Relaxed structures: amorphous SiO2/HfO2 with an oxide layer of 75% Al and 25% U

Each slab has the added oxide between SiO2 below and HfO2 above. Learned potentials melted, quenched and relaxed it. DFT then relaxed only its middle, for up to 12 steps.

A slab (Al6Hf24O111Si24U2), relaxed in r2SCAN:
167
Lattice="10.5 0 0 0 10.5 0 0 0 29" pbc="T T F"
O 3.533 9.895 5.209
O 1.272 0.677 5.298
O 3.287 2.171 5.265
O 3.229 7.18 5.559
O 9.991 2.781 5.652
Si 2.821 0.724 5.812
O 2.45 4.68 5.776
O 9.232 0.253 6.001
O 5.011 3.895 5.953
Si 0.002 1.269 6.059
O 7.404 2.807 6.109
Si 3.462 3.5 6.172
Si 3.416 8.642 6.24
Si 2.376 6.126 6.47
Si 8.826 3.444 6.58
O 0.836 6.633 6.632
O 8.62 5.064 6.679
Si 6.089 3.212 6.956
O 1.993 8.897 7.036
O 7.237 9.408 7.127
O 4.726 8.61 7.173
Si 8.752 9.887 7.301
O 3.221 0.674 7.419
O 6.768 6.92 7.373
O 9.786 8.64 7.473
O 0.48 1.343 7.619
Si 0.744 7.982 7.562
O 5.498 1.942 7.779
O 3.233 3.182 7.771
Si 7.53 5.58 7.795
Si 6.188 8.374 7.791
O 6.457 4.384 8.008
O 3.021 6.167 7.985
O 9.069 2.975 8.122
Si 3.953 1.817 8.32
O 8.807 0.345 8.62
Si 9.789 1.639 8.679
O 1.151 7.564 9.103
O 8.072 5.744 9.338
Si 2.565 6.803 9.397
O 6.133 8.598 9.373
O 3.726 1.825 9.884
O 3.709 7.777 9.971
O 10.322 1.723 10.204
O 2.443 5.628 10.492
Si 4.958 8.654 10.47
O 7.426 3.559 10.846
Si 7.981 5.094 10.837
O 4.421 10.108 10.755
Si 4.277 1.115 11.223
Si 9.743 0.995 11.54
O 8.133 1.102 11.527
O 9.438 5.112 11.483
O 5.658 1.787 11.668
O 10.273 9.972 11.679
O 6.892 5.888 11.805
O 5.64 8.189 11.845
Si 7.15 2.349 11.888
Si 2.958 5.27 11.969
O 3.373 3.735 12.132
O 3.221 1.223 12.452
O 4.263 6.106 12.456
Si 5.756 6.748 12.537
Al 10.312 5.828 12.755
O 9.858 7.496 12.77
O 10.201 1.858 12.872
O 1.622 5.511 12.905
Si 10.217 9.041 13.026
Si 3.237 2.605 13.303
O 7.37 2.784 13.443
O 1.206 9.009 13.761
O 9.22 9.816 14.039
O 1.867 2.956 14.112
O 10.05 4.5 14.12
O 6.076 7.151 14.114
O 4.493 2.68 14.302
U 10.032 2.586 14.766
O 5.453 10.22 14.798
Hf 1.708 4.894 14.986
Al 6.423 8.778 14.956
O 0.996 6.69 15.104
Hf 6.244 2.782 15.167
O 3.548 5.348 15.243
Si 1.297 8.263 15.194
O 6.386 4.654 15.644
O 0.091 0.989 15.669
Al 9.394 9.834 15.799
O 3.109 0.952 15.922
O 8.044 1.858 15.869
Hf 5.179 6.191 15.949
O 2.755 8.592 15.891
O 7.897 8.759 15.92
Al 4.221 9.716 15.949
O 0.739 3.514 16.304
O 5.341 8.22 16.287
O 0.228 8.791 16.272
O 5.788 2.453 17.262
U 2.235 1.591 17.443
O 9.079 10.384 17.551
O 3.169 3.519 17.75
O 3.942 6.31 17.695
O 6.572 6.465 17.675
O 3.907 9.981 17.706
Hf 7.575 1.489 17.884
O 8.446 3.518 17.945
O 1.528 6.584 17.913
O 8.954 6.584 17.865
Hf 7.554 8.326 17.9
O 6.603 10.21 17.867
O 1.39 10.276 18.031
Hf 2.38 8.442 18.084
Al 7.743 5.168 18.303
Al 2.518 5.138 18.393
O 0.93 2.022 18.821
Hf 4.93 3.08 19.106
O 0.885 4.732 19.227
Hf 10.383 6.619 19.215
Hf 10.17 10.131 19.221
Hf 9.936 3.342 19.307
O 6.2 4.705 19.26
Hf 5.126 6.54 19.288
Hf 5.144 10.221 19.268
O 6.11 8.333 19.4
O 3.612 1.436 19.513
O 0.827 8.425 19.46
O 8.969 1.437 19.646
O 6.205 1.546 19.566
O 8.82 8.602 19.598
O 3.589 8.332 19.69
O 3.632 4.977 19.782
O 8.856 5.072 19.813
O 4.762 3.201 21.358
O 10.014 3.196 21.374
O 4.763 6.703 21.354
O 10.014 6.698 21.375
O 4.761 10.204 21.358
O 10.013 10.194 21.372
O 2.237 3.201 21.556
O 7.488 3.204 21.563
O 2.234 6.701 21.552
O 7.49 6.706 21.563
O 2.234 10.198 21.553
O 7.486 10.208 21.564
Hf 3.354 1.451 21.839
Hf 3.353 4.953 21.839
Hf 3.353 8.451 21.837
Hf 8.605 1.454 21.859
Hf 8.605 4.954 21.859
Hf 8.604 8.457 21.857
Hf 6.015 3.205 22.946
Hf 6.015 6.706 22.943
Hf 6.013 10.206 22.946
Hf 0.774 3.198 22.953
Hf 0.772 6.699 22.953
Hf 0.772 10.197 22.952
O 9.982 1.448 23.327
O 4.723 1.458 23.314
O 9.977 4.947 23.332
O 4.722 4.958 23.313
O 4.722 8.456 23.311
O 9.977 8.454 23.331
O 1.924 1.447 23.371
O 7.165 1.457 23.381
O 1.92 4.952 23.371
O 7.162 4.956 23.376
O 1.921 8.446 23.371
O 7.162 8.457 23.377

A slab (Al6Hf24O111Si24U2), relaxed in r2SCAN:
167
Lattice="10.5 0 0 0 10.5 0 0 0 29" pbc="T T F"
O 6.418 1.572 5.414
O 6.151 4.342 5.44
O 4.098 6.416 5.415
O 1.29 6.825 5.459
O 8.534 3.008 5.587
O 9.166 7.465 5.559
O 7.341 9.453 5.721
O 0.769 2.7 5.986
Si 6.956 3.012 5.983
O 10.021 4.987 6.048
Si 5.498 5.743 6.047
O 6.619 6.899 5.991
O 4.811 10.078 5.979
Si 6.309 0.128 6.173
Si 10.364 6.546 6.189
Si 2.75 7.057 6.154
Si 7.791 7.989 6.274
O 2.642 0.963 6.444
Si 9.867 3.431 6.394
O 2.774 8.665 6.385
Si 3.431 10.082 6.808
Si 2.055 2.389 6.942
O 3.116 3.634 6.962
O 2.64 6.227 7.548
O 6.863 2.955 7.616
O 5.06 5.32 7.553
O 6.517 0.387 7.758
O 10.346 6.828 7.8
Si 3.524 4.917 7.906
O 8.091 8.083 7.881
O 9.66 3.035 7.969
O 3.594 10.123 8.414
O 1.585 2.335 8.5
Si 6.589 1.735 8.643
Si 9.029 7.041 8.72
O 8.13 5.674 8.894
O 5.046 2.026 9.147
Si 0.134 2.525 9.181
O 3.6 4.41 9.417
O 7.73 1.66 9.75
O 6.256 3.968 9.925
O 0.041 1.111 10.004
Si 4.735 3.383 10.001
Si 3.674 9.805 10.037
O 9.282 7.783 10.136
O 10.38 3.755 10.218
Si 7.172 5.233 10.152
O 4.386 8.337 10.434
O 2.137 9.975 10.532
O 6.062 6.285 10.673
O 4.581 0.242 11.007
Si 1.113 0.594 11.165
O 8.632 10.29 11.216
Si 7.99 1.256 11.287
Si 5.6 7.687 11.312
O 7.002 8.473 11.316
Si 8.598 8.686 11.312
O 8.162 4.847 11.431
O 4.266 3.133 11.468
Si 9.514 3.865 11.569
O 1.818 1.913 11.705
O 8.991 2.361 11.955
O 6.622 1.381 12.131
O 0.427 10.388 12.446
Si 5.21 0.636 12.461
Al 3.135 2.564 12.592
O 9.431 8.253 12.645
O 10.383 4.558 12.692
O 5.274 7.386 12.927
O 5.229 4.643 13.102
O 5.714 9.845 13.293
O 4.122 1.361 13.399
Si 10.237 9.395 13.535
U 6.72 5.155 13.857
O 2.381 3.441 13.98
Al 0.717 4.177 14.102
Si 5.202 8.578 14.123
O 7.669 3.044 14.159
O 8.944 10.212 14.213
O 0.919 8.915 14.513
O 8.365 5.593 14.661
O 3.756 8.77 14.737
O 0.189 2.637 14.869
U 8.627 1.842 15.223
O 6.364 8.221 15.24
Al 1.986 2.353 15.332
Al 2.322 9.468 15.389
O 0.472 5.244 15.45
Al 7.924 9.251 15.499
O 6.957 0.576 15.643
O 6.011 4.627 15.605
O 9.134 7.99 15.574
O 1.939 0.683 15.733
Al 9.597 6.373 15.726
O 9.494 0.758 16.434
O 2.337 3.028 16.928
O 7.682 2.723 17.135
O 2.381 9.17 17.193
O 7.624 9.387 17.314
O 7.453 6.137 17.393
O 5.089 2.561 17.478
O 4.95 6.147 17.536
O 2.165 6.186 17.511
O 10.086 6.218 17.48
O 5.072 9.642 17.494
Hf 0.825 0.807 17.623
Hf 6.243 0.85 17.596
O 10.413 2.69 17.644
Hf 6.207 4.419 17.644
Hf 1.002 4.479 17.684
Hf 6.226 7.814 17.734
O 10.424 9.517 17.766
Hf 1.032 7.814 17.998
O 2.434 0.889 18.826
Hf 3.623 2.625 18.886
Hf 3.627 9.61 18.917
O 7.657 0.872 19.019
Hf 8.853 2.639 18.952
Hf 3.569 6.099 18.989
Hf 8.711 6.1 19.028
Hf 8.815 9.581 19.001
O 2.4 4.288 19.154
O 7.628 4.306 19.161
O 7.586 7.864 19.274
O 4.893 0.85 19.409
O 10.145 0.878 19.43
O 4.912 4.351 19.369
O 10.17 4.467 19.392
O 2.403 7.913 19.412
O 4.915 7.893 19.385
O 10.118 7.785 19.501
O 3.75 2.616 21.091
O 9 2.616 21.094
O 3.75 6.119 21.092
O 9 6.117 21.094
O 3.751 9.616 21.091
O 9.001 9.615 21.093
O 1.028 2.614 21.294
O 6.279 2.615 21.289
O 1.028 6.113 21.292
O 6.279 6.115 21.288
O 1.029 9.614 21.291
O 6.278 9.616 21.288
Hf 5.168 0.867 21.576
Hf 10.417 0.862 21.578
Hf 5.167 4.366 21.575
Hf 10.416 4.363 21.58
Hf 5.166 7.865 21.574
Hf 10.416 7.863 21.579
Hf 2.503 2.613 22.679
Hf 7.753 2.614 22.679
Hf 2.504 6.112 22.679
Hf 7.753 6.114 22.679
Hf 2.505 9.612 22.678
Hf 7.752 9.615 22.678
O 3.801 0.865 23.048
O 3.799 4.365 23.047
O 3.8 7.866 23.05
O 1.359 0.862 23.104
O 6.608 0.866 23.101
O 9.049 0.864 23.051
O 1.358 4.363 23.107
O 6.608 4.366 23.102
O 9.049 4.366 23.052
O 1.36 7.863 23.104
O 6.608 7.866 23.1
O 9.049 7.865 23.053

A slab (Al6Hf24O111Si24U2), relaxed in r2SCAN:
167
Lattice="10.5 0 0 0 10.5 0 0 0 29" pbc="T T F"
O 5.259 4.156 5.321
O 2.559 4.74 5.251
O 4.433 6.752 5.265
O 10.474 4.151 5.588
Si 4.066 5.213 5.699
O 2.59 8.597 5.697
O 5.955 1.586 5.805
O 5.133 9.379 5.761
O 7.864 3.404 5.998
O 10.284 9.016 5.976
Si 4.122 8.143 6.104
Si 6.244 3.152 6.185
Si 1.242 4.993 6.202
O 0.971 6.608 6.234
O 7.634 10.082 6.262
Si 6.064 0.06 6.419
Si 1.165 8.214 6.405
Si 9.262 3.897 6.663
Si 8.955 9.348 6.901
O 3.843 5.244 7.298
O 9.126 5.378 7.305
O 8.441 7.936 7.475
O 5.896 3.523 7.731
O 4.256 7.725 7.702
O 1.379 4.453 7.754
O 5.434 0.229 7.919
O 9.848 2.943 7.877
O 1.408 8.662 7.938
O 6.817 6.023 8.078
O 9.446 10.3 8.115
Si 8.358 6.497 8.155
Si 3.867 6.323 8.492
O 7.444 1.642 8.706
Si 6.134 4.733 8.792
Si 0.545 3.571 8.851
Si 8.547 0.547 9.222
Si 6.234 0.647 9.245
O 2.575 6.204 9.404
O 4.96 5.598 9.514
O 1.28 2.33 9.574
O 8.893 6.571 9.639
Si 1.45 8.736 9.568
O 7.348 10.048 9.79
O 7.116 4.221 10.011
O 10.462 4.589 9.959
O 1.004 10.224 9.963
O 9.459 1.224 10.344
O 0.505 7.533 10.287
Si 0.561 1.159 10.44
O 5.314 1.196 10.431
O 2.753 8.48 10.496
Si 10.141 6.078 10.627
O 4.097 3.642 10.825
Al 2.287 6.842 11.002
Si 7.733 4.605 11.44
O 8.933 5.682 11.811
O 0.952 5.856 11.841
Si 5.026 1.139 12.019
O 0.827 1.443 12.013
O 3.423 1.05 12.199
O 8.181 3.236 12.194
O 3.448 6.343 12.347
U 4.529 4.393 12.37
O 6.591 5.343 12.364
O 5.779 10.362 12.637
Si 2.176 1.815 12.85
O 5.452 2.514 12.819
O 2.345 3.457 12.83
Al 1.072 4.715 13.191
O 7.077 8.094 13.228
Si 8.707 3.284 13.731
Si 6.014 9.19 13.712
O 10.115 4.045 13.796
Hf 7.845 6.438 13.879
O 9.69 7.089 14.104
O 4.631 8.462 14.104
O 1.695 8.127 14.185
O 1.785 1.31 14.299
O 8.976 1.791 14.329
O 4.806 4.902 14.254
Hf 3.309 7.079 14.262
O 10.128 9.736 14.305
Al 0.106 0.883 14.468
O 1.922 5.41 14.569
Si 0.144 8.273 14.615
O 7.59 4.107 14.658
O 6.509 9.9 15.105
O 4.632 1.496 15.519
O 7.236 6.799 15.729
Hf 5.763 3.535 15.815
Si 5.885 0.572 15.99
O 7.011 1.767 16.003
O 0.011 1.414 16.113
Al 2.622 4.941 16.054
O 3.717 3.643 16.234
Al 8.746 1.749 16.267
O 3.567 6.47 16.298
O 0.155 8.012 16.306
O 5.954 4.951 17.331
Hf 3.572 1.903 17.375
O 5.313 10.481 17.405
O 9.123 3.074 17.456
O 1.614 5.326 17.477
O 8.914 0.499 17.646
O 1.808 2.915 17.585
O 2.036 0.43 17.743
O 5.45 2.599 17.701
Hf 7.004 6.696 17.661
O 8.966 5.909 17.822
U 0.306 6.891 17.949
Hf 0.263 1.728 18.034
Al 3.708 6.798 18.047
O 5.183 7.67 18.337
O 2.317 7.861 18.388
O 7.525 8.495 18.535
O 10.441 8.5 19.107
Hf 5.609 9.535 19.124
Hf 5.574 3.954 19.186
Hf 2.002 4.124 19.228
Hf 8.807 4.149 19.151
Hf 1.911 9.662 19.213
Hf 8.807 9.853 19.175
O 3.634 2.927 19.331
O 3.66 5.569 19.377
O 0.16 3.196 19.531
O 7.272 3.057 19.577
O 7.116 5.612 19.595
O 0.228 0.4 19.68
O 0.372 5.777 19.66
O 3.768 10.341 19.659
O 7.098 0.242 19.759
O 1.949 4.412 21.329
O 5.45 4.412 21.329
O 8.951 4.412 21.328
O 1.95 9.661 21.331
O 5.449 9.662 21.331
O 8.952 9.661 21.331
O 1.95 1.687 21.523
O 5.45 1.687 21.525
O 8.948 1.687 21.523
O 1.949 6.939 21.521
O 5.45 6.938 21.524
O 8.949 6.938 21.523
Hf 0.198 0.572 21.813
Hf 3.699 0.572 21.814
Hf 7.199 0.573 21.814
Hf 0.199 5.822 21.811
Hf 3.699 5.823 21.811
Hf 7.199 5.823 21.812
Hf 1.95 3.158 22.912
Hf 5.45 3.159 22.913
Hf 8.949 3.159 22.912
Hf 1.95 8.408 22.913
Hf 5.45 8.409 22.914
Hf 8.951 8.408 22.914
O 0.199 2.011 23.335
O 3.7 2.011 23.338
O 7.199 2.01 23.341
O 0.198 4.453 23.286
O 3.699 4.452 23.286
O 7.201 4.452 23.285
O 0.2 7.26 23.337
O 3.699 7.26 23.338
O 7.2 7.26 23.339
O 0.2 9.703 23.288
O 3.7 9.702 23.289
O 7.199 9.701 23.288

A slab (Al6Hf24O111Si24U2), relaxed in r2SCAN:
167
Lattice="10.5 0 0 0 10.5 0 0 0 29" pbc="T T F"
O 8.712 0.802 5.323
O 0.924 1.578 5.438
O 3.571 0.845 5.49
O 3.072 6.178 5.479
O 9.361 3.34 5.565
O 2.744 3.464 5.579
O 6.132 10.405 5.721
O 8.337 8.736 5.764
Si 9.87 1.815 5.903
O 0.664 5.128 5.886
O 4.128 8.732 5.949
Si 2.43 1.911 6.007
O 8.807 6.131 5.974
Si 2.249 4.91 6.127
Si 7.721 10.218 6.067
Si 4.583 10.281 6.248
Si 9.651 4.77 6.309
Si 3.612 7.319 6.535
Si 8.448 7.494 6.805
O 4.711 6.505 7.413
O 9.931 1.533 7.506
O 7.008 7.413 7.499
O 2.352 7.602 7.545
O 2.51 1.845 7.634
O 7.852 10.403 7.679
O 2.392 4.998 7.752
O 4.439 0.126 7.851
O 9.295 4.494 7.881
O 9.434 7.773 8.083
O 7.606 2.42 8.175
O 6.715 4.896 8.263
Si 6.062 6.389 8.274
Si 8.604 1.15 8.36
Si 7.96 3.932 8.634
Si 2.115 6.365 8.584
Si 3.667 1.329 8.653
O 4.771 2.489 9.029
O 0.735 6.487 9.312
Si 9.855 7.244 9.544
O 3.241 6.419 9.724
O 5.922 6.975 9.757
O 2.972 0.643 9.945
O 8.884 0.823 9.95
O 8.339 3.744 10.198
O 8.947 6.121 10.231
Si 4.445 3.299 10.493
O 2.893 3.786 10.678
O 5.349 4.63 10.689
O 10.02 8.354 10.714
O 2.517 8.614 10.897
O 0.391 4.245 10.964
Si 9.338 4.742 11.023
Si 5.585 6.169 11.104
Si 2.958 7.091 11.161
Si 3.092 10.133 11.198
Si 8.746 0.923 11.568
O 4.768 2.31 11.692
Si 1.818 4.47 11.69
O 4.589 9.931 11.733
O 1.921 6.101 11.906
O 4.381 6.911 11.921
O 6.82 6.321 12.088
O 7.232 0.734 12.172
O 9.373 2.205 12.27
Si 9.892 8.601 12.302
O 2.095 0.15 12.394
O 9.419 10.157 12.398
O 8.98 4.86 12.564
Al 5.953 1.79 12.769
O 8.693 7.818 13.106
O 2.107 3.929 13.232
O 0.751 8.491 13.165
Al 8.6 3.348 13.304
Si 7.238 7.083 13.42
Al 4.819 9.483 13.383
O 6.84 3.121 13.539
O 6.314 8.486 13.645
Si 1.842 9.624 13.649
O 5.374 0.651 14.046
O 3.285 9.013 14.062
U 7.803 10.071 14.481
O 7.06 6.129 14.678
O 8.559 1.158 14.941
O 1.178 10.413 14.9
O 8.817 3.828 14.991
O 4.588 4.563 15.041
U 2.719 4.098 15.24
Hf 6.77 4.211 15.377
O 0.929 2.922 15.615
O 8.669 8.951 15.615
O 3.401 1.938 15.702
O 0.981 5.457 15.697
Al 5.091 1.085 15.88
Al 10.219 4.203 15.885
O 6.153 10.018 16.023
O 6.184 2.435 16.269
Hf 1.548 1.119 16.35
O 7.494 4.778 17.148
O 2.732 4.471 17.23
O 2.613 10.37 17.456
O 10.143 4.33 17.616
O 0.021 0.469 17.652
O 4.933 7.496 17.726
O 2.238 7.585 17.695
O 5.047 0.816 17.77
O 10.267 7.55 17.779
Hf 1.067 5.9 17.897
Hf 6.102 9.27 17.895
O 7.406 7.682 18.024
Al 6.004 2.414 18.146
O 5.221 4.071 18.068
Hf 6.25 5.943 18.235
Hf 1.041 9.173 18.206
O 7.711 2.398 18.758
O 7.576 10.143 18.827
O 2.524 2.28 18.895
Hf 3.564 0.604 19.234
Hf 9.119 0.766 19.194
Hf 3.572 3.969 19.222
Hf 8.878 4.061 19.174
Hf 3.571 7.541 19.258
Hf 8.935 7.467 19.273
O 2.415 5.709 19.406
O 7.703 5.727 19.608
O 4.91 9.326 19.622
O 10.236 5.846 19.661
O 2.333 9.302 19.698
O 10.057 9.331 19.7
O 4.97 2.279 19.758
O 10.079 2.472 19.772
O 4.907 5.928 19.782
O 3.752 0.606 21.377
O 9.005 0.6 21.375
O 3.753 4.093 21.368
O 9.008 4.111 21.367
O 3.759 7.582 21.374
O 9.011 7.611 21.366
O 1.031 0.602 21.582
O 6.277 0.603 21.571
O 1.03 4.104 21.569
O 6.282 4.102 21.555
O 1.038 7.605 21.566
O 6.284 7.599 21.557
Hf 5.161 2.354 21.858
Hf 10.418 2.354 21.86
Hf 5.162 5.849 21.852
Hf 10.418 5.857 21.853
Hf 5.169 9.348 21.855
Hf 10.418 9.352 21.865
Hf 7.746 4.106 22.948
Hf 7.752 7.602 22.948
Hf 2.502 0.6 22.965
Hf 7.749 0.604 22.956
Hf 2.502 4.1 22.956
Hf 2.501 7.596 22.959
O 3.792 2.353 23.334
O 9.038 2.361 23.322
O 3.791 5.84 23.328
O 9.038 5.861 23.319
O 3.793 9.344 23.322
O 9.041 9.353 23.331
O 1.351 2.355 23.39
O 6.599 2.359 23.381
O 1.348 5.855 23.386
O 6.597 5.853 23.377
O 1.353 9.346 23.395
O 6.602 9.35 23.379

A slab (Al6Hf24O111Si24U2), relaxed in r2SCAN:
167
Lattice="10.5 0 0 0 10.5 0 0 0 29" pbc="T T F"
O 4.519 5.859 5.242
O 4.384 8.617 5.343
O 6.736 7.377 5.381
O 4.951 3.143 5.576
O 8.844 5.83 5.719
O 5.227 0.574 5.778
Si 5.155 7.275 5.765
O 8.979 3.137 5.918
O 2.621 10.382 6.031
O 0.638 4.596 6.175
Si 4.517 4.554 6.233
Si 4.161 9.939 6.25
Si 8.043 7.101 6.316
O 8.569 0.456 6.424
Si 9.541 4.578 6.435
O 9.036 8.365 6.378
O 1.422 2.11 6.486
Si 5.426 1.963 6.593
Si 8.461 1.982 6.94
O 3.075 4.313 6.926
Si 1.624 3.633 7.04
Si 1.598 0.597 7.066
O 6.899 2.22 7.159
Si 9.264 9.726 7.214
O 5.689 4.797 7.34
O 0.322 10.137 7.259
O 5.017 7.252 7.391
O 7.51 6.721 7.813
O 4.508 1.939 7.947
O 4.37 9.854 7.89
O 9.303 4.631 8.068
Si 6.006 6.187 8.112
O 9.339 2.092 8.321
O 2.257 0.732 8.545
O 1.1 3.578 8.593
Si 3.866 0.668 8.731
O 8.564 9.489 8.681
Si 10.008 3.449 8.953
O 5.939 5.891 9.681
Si 8.473 8.983 10.24
O 4.231 0.836 10.251
O 9.812 3.849 10.484
O 9.892 8.226 10.568
O 7.098 7.979 10.777
Si 6.351 6.505 11.114
O 2.241 7.573 11.08
O 7.831 10.184 11.092
Si 0.626 7.663 11.547
O 4.633 9.038 11.486
Si 3.947 1.029 11.817
Si 10.482 4.457 11.838
Al 6.299 9.582 11.774
O 0.106 6.118 11.899
O 4.898 6.643 11.859
Si 3.683 7.794 11.907
O 1.458 3.843 11.956
O 7.381 5.736 12.085
O 3.684 2.548 12.245
O 2.675 0.153 12.286
O 5.523 0.775 12.333
O 0.701 8.863 12.648
O 0.222 0.991 12.943
Si 2.693 3.601 12.966
O 9.544 3.754 12.99
Si 1.295 10.333 13.116
O 3.453 4.964 13.237
O 7.901 1.556 13.457
O 3.259 7.745 13.48
Al 9.547 2.053 13.636
O 6.672 9.699 13.647
Si 6.496 0.893 13.706
U 7.955 5.354 14.167
O 6.08 4.601 14.316
O 2.151 2.995 14.406
Hf 4.426 6.024 14.572
O 6.227 7.038 14.575
O 8.706 7.734 14.692
O 1.792 10.098 14.662
O 5.651 1.623 14.839
O 9.619 5.475 14.794
Al 7.137 8.503 14.901
Al 2.346 8.369 14.955
O 0.843 7.61 15.267
O 9.92 1.964 15.417
O 7.954 3.65 15.519
O 1.912 5.476 15.53
O 3.741 7.572 15.794
Si 9.896 7.919 15.844
O 4.197 4.463 16.004
Hf 5.915 3.195 16.097
O 9.951 9.511 16.21
U 2.039 3.881 16.322
O 7.23 9.237 16.429
Si 8.883 2.639 16.602
Hf 0.588 0.428 16.703
O 2.103 1.993 17.15
O 2.365 9.868 17.106
O 7.369 2.235 17.21
O 9.501 7.141 17.228
O 9.809 3.854 17.291
O 4.838 1.847 17.373
Al 3.856 0.393 17.459
Al 4.177 7.847 17.452
O 4.856 9.485 17.597
O 9.552 1.455 17.709
O 5.71 7.131 17.905
O 2.548 7.396 18.068
O 6.019 4.152 18.246
Hf 6.822 9.141 18.285
O 2.257 4.213 18.367
O 8.959 9.334 18.833
O 0.769 0.32 19.001
Hf 5.991 2.299 19.089
O 7.018 0.443 19.18
O 3.362 0.488 19.166
Hf 9.488 4.108 19.23
Hf 9.368 7.274 19.204
Hf 2.242 9.25 19.184
Hf 2.313 2.193 19.347
O 8.129 5.534 19.299
Hf 6.046 5.916 19.408
Hf 9.144 0.671 19.49
O 0.268 5.619 19.48
Hf 2.34 6.076 19.527
O 4.153 5.517 19.803
O 7.36 7.805 19.819
O 0.447 2.805 19.948
O 4.133 2.803 19.938
O 7.91 2.783 19.874
O 0.688 8.124 19.897
O 3.838 8.302 19.946
O 2.328 1.54 21.529
O 5.821 1.538 21.531
O 9.315 1.537 21.531
O 2.325 6.796 21.505
O 5.818 6.791 21.509
O 9.317 6.792 21.506
O 2.325 4.066 21.715
O 5.82 4.064 21.725
O 9.321 4.063 21.72
O 2.327 9.323 21.703
O 5.83 9.321 21.706
O 9.325 9.321 21.704
Hf 4.072 2.948 22.017
Hf 7.57 2.95 22.018
Hf 0.573 2.952 22.012
Hf 0.576 8.206 21.983
Hf 4.077 8.204 21.985
Hf 7.575 8.203 21.987
Hf 2.328 0.282 23.107
Hf 5.827 0.282 23.11
Hf 9.325 0.282 23.109
Hf 2.324 5.544 23.093
Hf 5.821 5.544 23.101
Hf 9.322 5.544 23.096
O 0.574 1.577 23.482
O 4.074 1.576 23.491
O 7.57 1.578 23.492
O 0.575 4.396 23.53
O 4.069 4.394 23.537
O 7.573 4.397 23.535
O 0.572 6.836 23.455
O 4.07 6.836 23.462
O 7.57 6.836 23.463
O 0.577 9.634 23.521
O 4.078 9.632 23.521
O 7.579 9.633 23.526
